Relaxed crystal structures

CsGaOCl2 (Pbcm), relaxed in r2SCAN:
{"group": "Pbcm", "cell": {"a": 6.544, "b": 13.549, "c": 6.007}, "sites": [["Cs", "4d", 0.8764, 0.3958, 0.25], ["Ga", "4d", 0.4972, 0.1912, 0.25], ["Cl", "4d", 0.1605, 0.1636, 0.25], ["Cl", "4d", 0.6377, 0.039, 0.25], ["O", "4c", 0.5879, 0.25, 0]]}

CsGaOI2 (Pbcm), relaxed in r2SCAN:
{"group": "Pbcm", "cell": {"a": 7.654, "b": 15.157, "c": 6.114}, "sites": [["Cs", "4d", 0.8871, 0.3708, 0.25], ["Ga", "4d", 0.5293, 0.1979, 0.25], ["I", "4d", 0.199, 0.1563, 0.25], ["I", "4d", 0.6765, 0.0402, 0.25], ["O", "4c", 0.606, 0.25, 0]]}

CsGaSCl2 (Immm), relaxed in r2SCAN:
{"group": "Immm", "cell": {"a": 9.777, "b": 9.627, "c": 7.181}, "sites": [["Cs", "4h", 0, 0.246, 0.5], ["Ga", "4e", 0.1443, 0, 0], ["S", "4g", 0, 0.1822, 0], ["Cl", "8m", 0.2848, 0, 0.2446]]}

CsGaSI2 (P-1), relaxed in r2SCAN:
{"group": "P-1", "cell": {"a": 7.711, "b": 7.994, "c": 8.092, "alpha": 80.2, "beta": 81.37, "gamma": 61.64}, "sites": [["Cs", "2i", 0.2622, 0.2264, 0.2486], ["Ga", "2i", 0.4871, 0.3901, 0.6561], ["S", "2i", 0.354, 0.7105, 0.5944], ["I", "2i", 0.2156, 0.2745, 0.7433], ["I", "2i", 0.2884, 0.7633, 0.0956]]}

CsGaSeBr2 (P-1), relaxed in r2SCAN:
{"group": "P-1", "cell": {"a": 7.336, "b": 7.82, "c": 7.908, "alpha": 78.58, "beta": 75.74, "gamma": 60.04}, "sites": [["Cs", "2i", 0.2474, 0.2298, 0.2531], ["Ga", "2i", 0.4835, 0.3806, 0.6669], ["Se", "2i", 0.3154, 0.7319, 0.6129], ["Br", "2i", 0.2223, 0.2641, 0.7609], ["Br", "2i", 0.307, 0.762, 0.1082]]}

CsGaSBr2 (Pca21), relaxed in r2SCAN:
{"group": "Pca2_1", "cell": {"a": 16.084, "b": 6.619, "c": 6.624}, "sites": [["Cs", "4a", 0.4016, 1.1139, 0.23], ["Ga", "4a", 0.1988, 0.6726, 0.2102], ["S", "4a", 0.1865, 0.5897, 0.8819], ["Br", "4a", 0.1745, 0.0348, 0.232], ["Br", "4a", 0.074, 0.5487, 0.3634]]}

CsGaSBr2 (Pna21), relaxed in PBEsol:
{"group": "Pna2_1", "cell": {"a": 14.83, "b": 7.398, "c": 6.271}, "sites": [["Cs", "4a", 0.1351, 0.0499, 0], ["Ga", "4a", 0.0558, 0.5174, 0.3723], ["S", "4a", 0.0789, 0.53, 0.0183], ["Br", "4a", 0.118, 0.7993, 0.4981], ["Br", "4a", 0.1621, 0.2938, 0.4962]]}

CsGaOBr2 (Pbcm), relaxed in r2SCAN:
{"group": "Pbcm", "cell": {"a": 6.987, "b": 13.95, "c": 6.065}, "sites": [["Cs", "4d", 0.876, 0.3886, 0.25], ["Ga", "4d", 0.5083, 0.1935, 0.25], ["Br", "4d", 0.1729, 0.1607, 0.25], ["Br", "4d", 0.6528, 0.0361, 0.25], ["O", "4c", 0.5928, 0.25, 0]]}

CsGaOBr2 (P-4), relaxed in r2SCAN:
{"group": "P-4", "cell": {"a": 9.814, "c": 6.844}, "sites": [["Cs", "1b", 0, 0, 0.5], ["Cs", "1d", 0.5, 0.5, 0.5], ["Cs", "2g", 0.5, 0, 0.2138], ["Ga", "4h", 0.149, 0.1738, 0.0297], ["O", "4h", 0.193, 0.0046, 0.1126], ["Br", "4h", 0.3298, 0.2691, 0.844], ["Br", "4h", 0.1476, 0.3126, 0.3178]]}

CsGaOBr2 (Pnma), relaxed in r2SCAN:
{"group": "Pnma", "cell": {"a": 5.845, "b": 7.933, "c": 14.794}, "sites": [["Cs", "4c", 0.2567, 0.75, 0.6079], ["Ga", "4c", 0.6546, 0.25, 0.7013], ["O", "4c", 0.8489, 0.25, 0.7943], ["Br", "8d", 0.7557, 0.4905, 0.608]]}
